Relaxed surfaces of CdMnTe2 (R3m)

Miller indices refer to the conventional cell with roughly a = 4.6 Å, c = 22.2 Å. A slab's termination, or an adsorbate's site, needn't be the most stable one. Unless it was free, the lattice is the bulk crystal's, which may come from another functional.

A (11-20) slab (10 Cd, 10 Mn and 20 Te atoms), relaxed in r2SCAN:
40
Lattice="7.8659 0 0 -2.6132 14.8412 0 0 0 23.5206" pbc="T T F"
Te 5.183 0.999 6.923
Te -0.057 8.42 6.923
Te 2.613 4.564 7.095
Te 5.239 11.984 7.095
Cd 2.3 7.234 7.736
Cd 4.926 14.655 7.736
Mn 4.941 3.498 7.86
Mn -0.299 10.918 7.86
Cd 4.07 0.114 9.352
Mn 1.457 3.841 9.436
Cd -1.169 7.534 9.352
Mn 4.083 11.262 9.436
Te 1.412 1.103 9.474
Te 6.705 4.681 9.53
Te 4.038 8.524 9.474
Te 1.466 12.102 9.53
Cd 0.1 0.088 11.76
Te 5.301 1.08 11.76
Mn 5.356 3.825 11.76
Te 2.734 4.655 11.76
Cd 2.726 7.508 11.76
Te 0.062 8.5 11.76
Mn 0.117 11.246 11.76
Te 5.36 12.076 11.76
Te 1.412 1.103 14.047
Te 6.705 4.681 13.991
Te 4.038 8.524 14.047
Te 1.466 12.102 13.991
Mn 1.457 3.841 14.085
Mn 4.083 11.262 14.085
Cd 4.07 0.114 14.169
Cd -1.169 7.534 14.169
Mn 4.941 3.498 15.661
Mn -0.299 10.918 15.661
Cd 2.3 7.234 15.785
Cd 4.926 14.655 15.785
Te 2.613 4.564 16.425
Te 5.239 11.984 16.425
Te 5.183 0.999 16.598
Te -0.057 8.42 16.598

A (01-18) slab (10 Cd, 10 Mn and 20 Te atoms), relaxed in r2SCAN with the first 8 atoms held:
40
Lattice="9.0972 0 0 -4.4869 12.8866 0 0 0 23.6051" pbc="T T F"
Te 0.095 11.398 11.741
Te 4.643 11.398 11.741
Mn 2.333 3.314 11.78
Mn 6.882 3.314 11.78
Cd -2.18 9.728 11.818
Cd 2.369 9.728 11.818
Te 0.067 4.866 11.864
Te 4.616 4.866 11.864
Te 0.058 5.007 6.986
Te 4.606 5.007 6.986
Te 0.036 11.528 7.157
Te 4.585 11.528 7.157
Cd 2.332 3.681 7.805
Cd 6.881 3.681 7.805
Mn -2.249 10.339 7.929
Mn 2.299 10.339 7.929
Cd 0.065 6.421 9.425
Cd 4.614 6.421 9.425
Mn 0.026 0.057 9.459
Mn 4.574 0.057 9.459
Te -2.209 8.134 9.471
Te 2.34 8.134 9.471
Te 2.31 1.598 9.643
Te 6.859 1.598 9.643
Te 2.332 1.72 14.009
Te 6.88 1.72 14.009
Mn 0.084 6.474 14.135
Mn 4.633 6.474 14.135
Te -2.181 8.027 14.082
Te 2.367 8.027 14.082
Cd 0.057 0.018 14.185
Cd 4.605 0.018 14.185
Cd 2.341 3.878 15.749
Cd 6.89 3.878 15.749
Mn -2.137 10.144 15.757
Mn 2.412 10.144 15.757
Te 0.066 5.224 16.546
Te 4.615 5.224 16.546
Te 0.137 11.345 16.52
Te 4.686 11.345 16.52

A (01-15) slab (6 Cd, 6 Mn and 12 Te atoms, net moment 0.4 μB), relaxed in r2SCAN with the first 12 atoms held:
24
Lattice="4.5703 0 0 2.2852 9.904 0 0 0 30.9206" pbc="T T F"
Cd 4.57 9.384 11.646
Te 2.285 7.754 11.944
Mn 4.57 3.098 13.084
Te 2.285 1.611 13.52
Cd 2.285 6.78 14.592
Te 4.57 5.149 14.89
Mn 2.285 0.493 16.03
Te 2.285 8.91 16.467
Cd 4.57 4.175 17.539
Te 2.285 2.545 17.837
Mn 2.285 7.792 18.977
Te 4.57 6.305 19.414
Te 2.285 6.614 7.585
Mn 4.57 7.416 8.743
Te 2.285 0.326 8.827
Cd 4.57 1.778 9.434
Mn 2.285 5.717 10.093
Te 4.57 4.276 10.597
Cd 2.285 1.674 20.616
Te 2.285 9.877 20.718
Mn 4.57 5.143 21.998
Te 2.285 3.723 22.446
Cd 2.285 8.126 22.891
Te 4.57 7.03 23.966

A (0001) slab (8 Cd, 8 Mn and 16 Te atoms, net moment 0.4 μB), relaxed in r2SCAN with the first 16 atoms held:
32
Lattice="4.5703 0 0 0 15.7318 0 0 0 26.3836" pbc="T T F"
Te 2.285 1.319 10.749
Te 0 5.252 10.749
Te 2.285 9.185 10.749
Te 0 13.117 10.749
Cd 0 2.622 11.773
Cd 2.285 6.555 11.773
Cd 0 10.488 11.773
Cd 2.285 14.42 11.773
Te 0 2.628 14.611
Te 2.285 6.561 14.611
Te 0 10.494 14.611
Te 2.285 14.427 14.611
Mn 0 0.007 15.436
Mn 2.285 3.94 15.436
Mn 0 7.873 15.436
Mn 2.285 11.806 15.436
Te 0 0.021 7.227
Te 2.285 3.953 7.224
Te 0 7.887 7.227
Te 2.285 11.819 7.224
Mn 2.285 1.325 7.951
Mn 0 5.256 7.951
Mn 2.285 9.191 7.951
Mn 0 13.122 7.951
Cd 0 4.992 17.115
Cd 0 12.858 17.115
Cd 2.285 1.148 17.344
Cd 2.285 9.014 17.344
Te 0 7.63 18.226
Te 0 15.496 18.226
Te 2.285 3.783 18.283
Te 2.285 11.649 18.283

A (0001) slab (8 Cd, 8 Mn and 16 Te atoms, net moment 1.3 μB), relaxed in r2SCAN with the first 16 atoms held:
32
Lattice="4.5703 0 0 0 15.7318 0 0 0 26.3836" pbc="T T F"
Te 2.285 1.319 10.749
Te 0 5.252 10.749
Te 2.285 9.185 10.749
Te 0 13.117 10.749
Cd 0 2.622 11.773
Cd 2.285 6.555 11.773
Cd 0 10.488 11.773
Cd 2.285 14.42 11.773
Te 0 2.628 14.611
Te 2.285 6.561 14.611
Te 0 10.494 14.611
Te 2.285 14.427 14.611
Mn 0 0.007 15.436
Mn 2.285 3.94 15.436
Mn 0 7.873 15.436
Mn 2.285 11.806 15.436
Te 0 0.037 7.276
Te 2.285 3.969 7.279
Te 0 7.903 7.276
Te 2.285 11.835 7.279
Mn 2.285 1.33 7.961
Mn 0 5.264 7.964
Mn 2.285 9.196 7.961
Mn 0 13.13 7.964
Cd 0 4.909 16.991
Cd 0 12.775 16.991
Cd 2.285 1.281 17.909
Cd 2.285 9.147 17.909
Te 0 7.608 18.206
Te 0 15.474 18.206
Te 2.285 3.961 18.404
Te 2.285 11.826 18.404
